Relaxed structures from a DFT study of gaseous GaMe2(NEt2); name: (diethylamido)dimethylgallium

They can include metastable forms and fragments. An ion may have rearranged or come apart. Learned potentials proposed many of the starting structures.

The neutral form of GaMe2(NEt2) (6 C, 1 Ga, 16 H and 1 N atoms, singlet), relaxed in ωB97X-D3(BJ):
24
pbc="F F F"
Ga -0.696 0.698 1.12
C -1.742 -0.438 2.337
H -2.451 -1.068 1.776
H -2.312 0.156 3.067
H -1.078 -1.117 2.897
C -0.466 2.649 1.206
H -0.899 3.074 2.124
H 0.601 2.923 1.169
H -0.955 3.134 0.345
C 2.484 0.458 -0.928
C 0.984 0.551 -1.218
N 0.159 -0.158 -0.252
C 0.059 -1.595 -0.455
C -0.951 -1.993 -1.533
H 2.713 0.908 0.052
H 2.825 -0.589 -0.904
H 3.072 0.985 -1.698
H 0.687 1.613 -1.226
H 0.784 0.176 -2.24
H -0.23 -2.069 0.498
H 1.051 -2.016 -0.708
H -0.703 -1.536 -2.505
H -0.975 -3.087 -1.673
H -1.962 -1.658 -1.253

The cation of GaMe2(NEt2) (6 C, 1 Ga, 16 H and 1 N atoms, charge +1, doublet), relaxed in ωB97X-D3(BJ):
24
pbc="F F F"
Ga 0.257 1.338 0.163
C -0.978 2.406 1.2
H -2.015 2.226 0.881
H -0.757 3.479 1.11
H -0.903 2.124 2.263
C 1.926 1.428 -0.812
H 1.945 2.32 -1.457
H 2.097 0.533 -1.426
H 2.759 1.523 -0.096
C -1.413 -0.029 -1.932
C -1.213 -1.07 -0.841
N -0.389 -0.575 0.234
C -0.015 -1.503 1.28
C 1.442 -1.952 1.082
H -1.895 0.881 -1.533
H -0.458 0.24 -2.412
H -2.074 -0.413 -2.72
H -2.177 -1.39 -0.399
H -0.749 -1.996 -1.232
H -0.694 -2.369 1.278
H -0.115 -0.983 2.248
H 1.57 -2.462 0.115
H 1.712 -2.655 1.882
H 2.139 -1.101 1.124

The anion of GaMe2(NEt2) (6 C, 1 Ga, 16 H and 1 N atoms, charge -1, doublet), relaxed in ωB97X-D3(BJ):
24
pbc="F F F"
Ga -0.176 0.566 1.516
C -1.852 -0.317 2.243
H -2.706 -0.097 1.573
H -2.095 0.067 3.249
H -1.751 -1.413 2.318
C -0.361 2.574 1.28
H -0.678 3.042 2.228
H 0.581 3.055 0.967
H -1.13 2.796 0.514
C 2.434 0.525 -0.992
C 0.912 0.55 -1.215
N 0.139 -0.182 -0.24
C 0.149 -1.614 -0.421
C -0.872 -2.107 -1.458
H 2.673 0.958 -0.008
H 2.825 -0.507 -1.003
H 2.967 1.098 -1.773
H 0.581 1.604 -1.204
H 0.702 0.184 -2.245
H -0.082 -2.097 0.546
H 1.154 -2.001 -0.706
H -0.691 -1.649 -2.445
H -0.83 -3.206 -1.583
H -1.89 -1.827 -1.141
